Relaxed structures: Rb2NbO3F

Films of Rb2NbO3F with (100) faces were cut to different thicknesses. Each has the bulk's composition, and bare surfaces. The in-plane lattice was held at the bulk's, and all atoms relaxed.

Rb2NbO3F (I4mm), relaxed in r2SCAN+D3(BJ):
{"group": "I4mm", "cell": {"a": 3.987, "c": 14.376}, "sites": [["F", "2a", 0, 0, 0.1955], ["Nb", "2a", 0, 0, 0.3522], ["O", "2a", 0, 0, 0.4784], ["O", "4b", 0, 0.5, 0.3371], ["Rb", "2a", 0, 0, 0.0013], ["Rb", "2a", 0, 0, 0.6898]]}

The (100) surface of Rb2NbO3F (I4mm), 4.0 Å film, relaxed in HSE06:
14
Lattice="14.7235 0 0 0 3.9851 0 0 0 14.9936" pbc="T T F"
O 4.997 0 6.032
Rb 7.502 1.993 6.137
Rb 2.631 1.993 6.307
F 10.365 1.993 6.828
O 12.302 0 6.866
O 14.329 1.993 6.994
Nb 12.53 1.993 7.195
Nb 5.169 0 7.799
O 6.967 0 8
O 4.941 1.993 8.127
F 3.003 0 8.166
Rb 9.993 0 8.686
Rb 0.14 0 8.856
O 12.359 1.993 8.962

The (100) surface of Rb2NbO3F (I4mm), 4.0 Å film, relaxed in PBEsol:
14
Lattice="14.4148 0 0 0 3.9872 0 0 0 14.9936" pbc="T T F"
O 4.89 0 6.035
Rb 7.316 1.994 6.151
Rb 2.569 1.994 6.342
F 10.124 1.994 6.796
O 12.051 0 6.859
O 14.083 1.994 6.98
Nb 12.267 1.994 7.176
Nb 5.06 0 7.818
O 6.876 0 8.014
O 4.844 1.994 8.135
F 2.917 0 8.198
Rb 9.776 0 8.652
Rb 0.109 0 8.842
O 12.098 1.994 8.958

The (100) surface of Rb2NbO3F (I4mm), 4.0 Å film, relaxed in r2SCAN:
14
Lattice="14.5225 0 0 0 3.9979 0 0 0 14.9936" pbc="T T F"
O 4.941 0 6.046
Rb 7.395 1.999 6.141
Rb 2.579 1.999 6.315
O 12.132 0 6.841
F 10.194 1.999 6.811
O 14.172 1.999 6.956
Nb 12.361 1.999 7.165
Nb 5.099 0 7.828
O 6.91 0 8.037
F 2.933 0 8.183
O 4.87 1.999 8.153
Rb 9.84 0 8.678
Rb 0.134 0 8.853
O 12.203 1.999 8.948

The (100) surface of Rb2NbO3F (I4mm), 4.0 Å film, relaxed in r2SCAN+D3(BJ):
14
Lattice="14.3752 0 0 0 3.9873 0 0 0 14.9936" pbc="T T F"
O 4.894 0 6.054
Rb 7.325 1.994 6.126
Rb 2.541 1.994 6.305
O 12.007 0 6.825
F 10.076 1.994 6.803
O 14.048 1.994 6.947
Nb 12.237 1.994 7.156
Nb 5.05 0 7.838
O 6.86 0 8.046
F 2.888 0 8.191
O 4.819 1.994 8.168
Rb 9.729 0 8.689
Rb 0.137 0 8.868
O 12.081 1.994 8.94

The (100) surface of Rb2NbO3F (I4mm), 6.0 Å film, relaxed in HSE06:
21
Lattice="14.7235 0 0 0 3.9851 0 0 0 16.9872" pbc="T T F"
F 11.346 1.993 5.022
Rb 6.786 1.993 6.134
Rb 3.055 1.993 6.507
O 4.984 0 6.602
Nb 12.402 1.993 6.621
O 14.146 1.993 6.555
O 12.129 0 6.678
Rb 0.107 0 8.494
F 2.753 0 8.494
Nb 5.344 0 8.494
O 7.191 0 8.494
Rb 9.886 0 8.494
O 5.098 1.993 8.494
O 11.808 1.993 8.494
O 12.129 0 10.31
O 4.984 0 10.386
Nb 12.402 1.993 10.366
O 14.146 1.993 10.432
Rb 3.055 1.993 10.48
Rb 6.786 1.993 10.854
F 11.346 1.993 11.965

The (100) surface of Rb2NbO3F (I4mm), 6.0 Å film, relaxed in PBEsol:
21
Lattice="14.4148 0 0 0 3.9872 0 0 0 16.9872" pbc="T T F"
F 11.194 1.994 4.981
Rb 6.609 1.994 6.201
Rb 2.92 1.994 6.496
O 4.814 0 6.58
Nb 12.185 1.994 6.618
O 13.948 1.994 6.574
O 11.908 0 6.684
Rb 0.097 0 8.494
F 2.712 0 8.494
Nb 5.136 0 8.494
O 7.006 0 8.494
Rb 9.692 0 8.494
O 4.905 1.994 8.494
O 11.575 1.994 8.494
O 11.908 0 10.304
O 4.814 0 10.407
Nb 12.185 1.994 10.369
O 13.948 1.994 10.413
Rb 2.92 1.994 10.491
Rb 6.609 1.994 10.787
F 11.194 1.994 12.006

The (100) surface of Rb2NbO3F (I4mm), 6.0 Å film, relaxed in r2SCAN:
21
Lattice="14.5225 0 0 0 3.9979 0 0 0 16.9872" pbc="T T F"
F 11.228 1.999 5.002
Rb 6.677 1.999 6.172
Rb 2.933 1.999 6.485
O 14.04 1.999 6.541
O 4.858 0 6.581
Nb 12.281 1.999 6.609
O 12.007 0 6.672
Rb 0.111 0 8.494
F 2.734 0 8.494
Nb 5.187 0 8.494
O 7.059 0 8.494
Rb 9.756 0 8.494
O 4.952 1.999 8.494
O 11.695 1.999 8.494
O 12.007 0 10.315
O 4.858 0 10.406
Nb 12.281 1.999 10.378
O 14.04 1.999 10.447
Rb 2.933 1.999 10.502
Rb 6.677 1.999 10.815
F 11.228 1.999 11.985

The (100) surface of Rb2NbO3F (I4mm), 6.0 Å film, relaxed in r2SCAN+D3(BJ):
21
Lattice="14.3752 0 0 0 3.9873 0 0 0 16.9872" pbc="T T F"
F 11.089 1.994 5.009
Rb 6.625 1.994 6.18
Rb 2.878 1.994 6.472
O 13.925 1.994 6.514
O 4.802 0 6.578
Nb 12.167 1.994 6.6
O 11.89 0 6.667
Rb 0.101 0 8.494
F 2.7 0 8.494
Nb 5.118 0 8.494
O 6.991 0 8.494
Rb 9.661 0 8.494
O 4.882 1.994 8.494
O 11.614 1.994 8.494
O 11.89 0 10.32
O 4.802 0 10.41
Nb 12.167 1.994 10.387
Rb 2.878 1.994 10.515
O 13.925 1.994 10.473
Rb 6.625 1.994 10.807
F 11.089 1.994 11.978

The (100) surface of Rb2NbO3F (I4mm), 8.0 Å film, relaxed in HSE06:
28
Lattice="14.7235 0 0 0 3.9851 0 0 0 18.9808" pbc="T T F"
Rb 3.057 1.993 6.244
Rb 7.437 1.993 6.239
O 5.127 0 6.378
O 14.105 1.993 6.437
O 12.126 0 6.49
F 10.226 1.993 6.508
Nb 12.362 1.993 6.768
F 2.948 0 8.224
Nb 5.288 0 8.189
O 7.096 0 8.35
Rb 14.697 0 8.437
O 5.029 1.993 8.376
O 12.313 1.993 8.588
Rb 10.141 0 8.656
Rb 2.779 1.993 10.325
O 4.951 0 10.393
Rb 7.335 1.993 10.543
O 12.391 0 10.604
O 14.458 1.993 10.63
F 10.31 1.993 10.757
Nb 12.65 1.993 10.791
Nb 5.001 0 12.213
F 2.864 0 12.473
O 6.744 0 12.544
O 4.764 1.993 12.491
O 12.488 1.993 12.603
Rb 0.075 0 12.742
Rb 10.419 0 12.737

The (100) surface of Rb2NbO3F (I4mm), 8.0 Å film, relaxed in PBEsol:
28
Lattice="14.4148 0 0 0 3.9872 0 0 0 18.9808" pbc="T T F"
Rb 7.227 1.994 6.231
O 4.88 0 6.342
Rb 2.77 1.994 6.338
O 12.001 0 6.492
F 10.09 1.994 6.483
O 13.998 1.994 6.53
Nb 12.218 1.994 6.78
Nb 5.109 0 8.152
O 6.945 0 8.249
F 2.834 0 8.324
O 4.877 1.994 8.362
Rb 9.964 0 8.573
Rb 14.38 0 8.59
O 12.102 1.994 8.605
O 4.894 0 10.375
Rb 2.757 1.994 10.408
Rb 7.173 1.994 10.39
O 12.084 0 10.619
F 10.041 1.994 10.657
O 14.153 1.994 10.731
Nb 12.316 1.994 10.829
Nb 5.01 0 12.2
F 2.883 0 12.498
O 6.79 0 12.451
O 4.794 1.994 12.489
Rb 9.978 0 12.643
O 12.088 1.994 12.639
Rb 0.019 0 12.75

The (100) surface of Rb2NbO3F (I4mm), 8.0 Å film, relaxed in r2SCAN:
28
Lattice="14.5225 0 0 0 3.9979 0 0 0 18.9808" pbc="T T F"
Rb 7.303 1.999 6.198
O 4.927 0 6.337
Rb 2.774 1.999 6.318
O 12.083 0 6.468
F 10.161 1.999 6.49
O 14.087 1.999 6.509
Nb 12.31 1.999 6.766
Nb 5.152 0 8.144
O 6.987 0 8.246
F 2.862 0 8.316
O 4.913 1.999 8.36
Rb 10.022 0 8.574
Rb 14.507 0 8.588
O 12.199 1.999 8.589
O 4.937 0 10.392
Rb 2.761 1.999 10.407
Rb 7.246 1.999 10.393
O 12.174 0 10.621
F 10.123 1.999 10.665
O 14.248 1.999 10.735
Nb 12.414 1.999 10.837
Nb 5.048 0 12.215
F 2.9 0 12.491
O 6.825 0 12.472
O 4.822 1.999 12.512
O 12.188 1.999 12.644
Rb 10.036 0 12.663
Rb 0.042 0 12.783

The (100) surface of Rb2NbO3F (I4mm), 8.0 Å film, relaxed in r2SCAN+D3(BJ):
28
Lattice="14.3752 0 0 0 3.9873 0 0 0 18.9808" pbc="T T F"
Rb 7.228 1.994 6.184
O 4.862 0 6.333
Rb 2.696 1.994 6.324
O 11.979 0 6.461
F 10.06 1.994 6.481
O 13.985 1.994 6.518
Nb 12.205 1.994 6.766
Nb 5.091 0 8.139
O 6.926 0 8.235
F 2.817 0 8.331
O 4.853 1.994 8.363
Rb 9.912 0 8.565
Rb 14.369 0 8.616
O 12.084 1.994 8.587
O 4.897 0 10.394
Rb 2.725 1.994 10.416
Rb 7.181 1.994 10.365
O 12.041 0 10.618
F 10.005 1.994 10.65
O 14.114 1.994 10.745
Nb 12.279 1.994 10.842
Nb 5.017 0 12.215
F 2.872 0 12.5
O 6.797 0 12.463
O 4.791 1.994 12.52
O 12.05 1.994 12.647
Rb 9.883 0 12.657
Rb 0.041 0 12.796

The (100) surface of Rb2NbO3F (I4mm), 10.0 Å film, relaxed in HSE06:
35
Lattice="14.7235 0 0 0 3.9851 0 0 0 20.9744" pbc="T T F"
Rb 7.118 1.993 6.245
F 10.303 1.993 6.276
O 14.097 1.993 6.303
O 12.159 0 6.404
Rb 3.161 1.993 6.419
O 5.058 0 6.585
Nb 12.369 1.993 6.632
Rb 0.128 0 8.308
F 2.86 0 8.398
Nb 5.333 0 8.439
O 7.159 0 8.399
Rb 9.98 0 8.411
O 5.085 1.993 8.508
O 12.296 1.993 8.488
O 5.078 0 10.487
O 12.317 0 10.487
Rb 3.041 1.993 10.487
Rb 7.312 1.993 10.487
F 10.318 1.993 10.487
Nb 12.53 1.993 10.487
O 14.304 1.993 10.487
Nb 5.333 0 12.536
O 5.085 1.993 12.466
O 12.296 1.993 12.486
F 2.86 0 12.576
O 7.159 0 12.576
Rb 9.98 0 12.563
Rb 0.128 0 12.666
Nb 12.369 1.993 14.343
O 5.058 0 14.389
O 12.159 0 14.57
Rb 3.161 1.993 14.556
Rb 7.118 1.993 14.729
F 10.303 1.993 14.698
O 14.097 1.993 14.671

The (100) surface of Rb2NbO3F (I4mm), 10.0 Å film, relaxed in PBEsol:
35
Lattice="14.4148 0 0 0 3.9872 0 0 0 20.9744" pbc="T T F"
Rb 6.959 1.994 6.291
F 10.074 1.994 6.29
O 13.89 1.994 6.326
O 11.937 0 6.392
Rb 3.044 1.994 6.435
O 4.919 0 6.566
Nb 12.137 1.994 6.626
Rb 0.111 0 8.337
F 2.795 0 8.417
Nb 5.182 0 8.437
O 7.027 0 8.403
Rb 9.792 0 8.418
O 4.946 1.994 8.506
O 12.055 1.994 8.49
O 4.937 0 10.487
O 12.072 0 10.487
Rb 2.949 1.994 10.487
Rb 7.124 1.994 10.487
F 10.088 1.994 10.487
Nb 12.278 1.994 10.487
O 14.073 1.994 10.487
Nb 5.182 0 12.538
O 4.946 1.994 12.468
O 12.055 1.994 12.484
Rb 0.111 0 12.637
F 2.795 0 12.558
O 7.027 0 12.571
Rb 9.792 0 12.557
Nb 12.137 1.994 14.349
O 4.919 0 14.408
Rb 3.044 1.994 14.539
O 11.937 0 14.583
O 13.89 1.994 14.648
Rb 6.959 1.994 14.684
F 10.074 1.994 14.684

The (100) surface of Rb2NbO3F (I4mm), 10.0 Å film, relaxed in r2SCAN:
35
Lattice="14.5225 0 0 0 3.9979 0 0 0 20.9744" pbc="T T F"
Rb 7.031 1.999 6.258
F 10.147 1.999 6.299
O 13.975 1.999 6.306
O 12.019 0 6.378
Rb 3.05 1.999 6.418
O 4.957 0 6.561
Nb 12.227 1.999 6.615
Rb 0.127 0 8.332
F 2.817 0 8.412
Nb 5.227 0 8.429
O 7.072 0 8.393
Rb 9.85 0 8.416
O 4.985 1.999 8.499
O 12.152 1.999 8.482
O 4.982 0 10.487
O 12.167 0 10.487
Rb 2.959 1.999 10.487
Rb 7.201 1.999 10.487
F 10.176 1.999 10.487
Nb 12.376 1.999 10.487
O 14.166 1.999 10.487
Nb 5.227 0 12.545
O 4.985 1.999 12.475
O 12.152 1.999 12.492
Rb 0.127 0 12.642
F 2.817 0 12.562
O 7.072 0 12.582
Rb 9.85 0 12.558
O 4.957 0 14.413
Nb 12.227 1.999 14.359
O 12.019 0 14.596
Rb 3.05 1.999 14.556
Rb 7.031 1.999 14.716
F 10.147 1.999 14.676
O 13.975 1.999 14.668

The (100) surface of Rb2NbO3F (I4mm), 10.0 Å film, relaxed in r2SCAN+D3(BJ):
35
Lattice="14.3752 0 0 0 3.9873 0 0 0 20.9744" pbc="T T F"
Rb 6.972 1.994 6.264
F 10.035 1.994 6.308
O 13.863 1.994 6.309
O 11.905 0 6.372
Rb 2.986 1.994 6.418
O 4.896 0 6.561
Nb 12.115 1.994 6.615
Rb 0.127 0 8.348
F 2.779 0 8.42
Nb 5.163 0 8.43
O 7.008 0 8.396
Rb 9.751 0 8.427
O 4.92 1.994 8.502
O 12.041 1.994 8.482
O 4.923 0 10.487
O 12.05 0 10.487
Rb 2.906 1.994 10.487
Rb 7.129 1.994 10.487
F 10.069 1.994 10.487
Nb 12.259 1.994 10.487
O 14.05 1.994 10.487
Nb 5.163 0 12.544
Rb 9.751 0 12.548
O 4.92 1.994 12.472
O 12.041 1.994 12.492
Rb 0.127 0 12.626
F 2.779 0 12.554
O 7.008 0 12.579
O 4.896 0 14.413
Nb 12.115 1.994 14.359
O 11.905 0 14.602
Rb 2.986 1.994 14.557
Rb 6.972 1.994 14.71
F 10.035 1.994 14.667
O 13.863 1.994 14.666
